Relaxed crystal structures

Zr30PO12N30 (P1), no spin, relaxed in r2SCAN:
{"group": "P1", "cell": {"a": 10.537, "b": 9.344, "c": 9.281, "alpha": 90, "beta": 105.9, "gamma": 89.98}, "sites": [["Zr", "1a", 0, 0, 0], ["Zr", "1a", 0.0001, 0.3353, -0.0036], ["Zr", "1a", 0.0007, 0.6728, -0.0001], ["Zr", "1a", 0.1176, 0.002, 0.4205], ["Zr", "1a", 0.1063, 0.339, 0.4066], ["Zr", "1a", 0.1152, 0.6657, 0.4224], ["Zr", "1a", 0.8917, 0.0033, 0.5721], ["Zr", "1a", 0.8965, 0.3384, 0.5724], ["Zr", "1a", 0.895, 0.6659, 0.5734], ["Zr", "1a", 0.3009, 0.0003, 0.1897], ["Zr", "1a", 0.3068, 0.3355, 0.192], ["Zr", "1a", 0.3001, 0.6711, 0.1895], ["Zr", "1a", 0.706, 0.0024, 0.8008], ["Zr", "1a", 0.7059, 0.3349, 0.8002], ["Zr", "1a", 0.7056, 0.669, 0.8014], ["Zr", "1a", 0.5036, 0.1689, -0.009], ["Zr", "1a", 0.5024, 0.5023, -0.0081], ["Zr", "1a", 0.5011, 0.8354, -0.0057], ["Zr", "1a", 0.6193, 0.1702, 0.4157], ["Zr", "1a", 0.6187, 0.5021, 0.4131], ["Zr", "1a", 0.6198, 0.8352, 0.4183], ["Zr", "1a", 0.3935, 0.162, 0.5623], ["Zr", "1a", 0.3964, 0.511, 0.5664], ["Zr", "1a", 0.3907, 0.836, 0.5715], ["Zr", "1a", 0.799, 0.1674, 0.1862], ["Zr", "1a", 0.8009, 0.5029, 0.1844], ["Zr", "1a", 0.7974, 0.8354, 0.1846], ["Zr", "1a", 0.2008, 0.1597, 0.8338], ["Zr", "1a", 0.198, 0.5133, 0.8277], ["Zr", "1a", 0.2039, 0.8365, 0.7946], ["O", "1a", 0.0467, 0.0004, 0.7864], ["O", "1a", 0.0405, 0.3266, 0.7926], ["O", "1a", 0.0471, 0.6791, 0.7903], ["O", "1a", 0.9545, 0.0006, 0.2082], ["O", "1a", 0.9505, 0.3284, 0.1996], ["O", "1a", 0.9539, 0.6783, 0.2038], ["O", "1a", 0.5559, 0.1656, 0.7825], ["O", "1a", 0.5544, 0.5045, 0.7826], ["O", "1a", 0.5515, 0.8364, 0.784], ["O", "1a", 0.4574, 0.1643, 0.206], ["O", "1a", 0.4574, 0.5069, 0.2066], ["O", "1a", 0.4555, 0.8357, 0.2067], ["N", "1a", 0.5073, 0.0009, 0.4935], ["N", "1a", 0.5023, 0.336, 0.4866], ["N", "1a", 0.5082, 0.671, 0.4943], ["N", "1a", 0.2681, -0.0035, 0.6369], ["P", "1a", 0.2811, 0.3334, 0.6769], ["N", "1a", 0.2755, 0.6774, 0.6444], ["N", "1a", 0.7408, 0.0017, 0.3486], ["N", "1a", 0.7316, 0.3331, 0.3393], ["N", "1a", 0.7334, 0.6726, 0.3413], ["N", "1a", 0.3458, 0.0002, 0.9423], ["N", "1a", 0.3469, 0.3364, 0.9624], ["N", "1a", 0.3442, 0.6704, 0.9434], ["N", "1a", 0.6563, 0.0027, 0.0504], ["N", "1a", 0.6568, 0.3359, 0.0456], ["N", "1a", 0.6572, 0.6679, 0.0475], ["N", "1a", -0.0019, 0.1693, 0.4866], ["N", "1a", 0.0566, 0.4959, 0.5642], ["N", "1a", 0.9532, 0.5058, 0.4269], ["N", "1a", 0.0081, 0.8354, 0.5031], ["N", "1a", 0.7683, 0.1694, 0.639], ["N", "1a", 0.7677, 0.5022, 0.6399], ["N", "1a", 0.7688, 0.8349, 0.639], ["N", "1a", 0.2394, 0.1663, 0.3482], ["N", "1a", 0.2401, 0.5044, 0.3486], ["N", "1a", 0.2398, 0.8346, 0.3502], ["N", "1a", 0.8446, 0.1667, 0.9401], ["N", "1a", 0.8459, 0.5032, 0.9415], ["N", "1a", 0.8439, 0.837, 0.9398], ["N", "1a", 0.157, 0.1666, 0.0546], ["N", "1a", 0.1553, 0.5042, 0.0527], ["N", "1a", 0.1577, 0.8371, 0.0544]]}
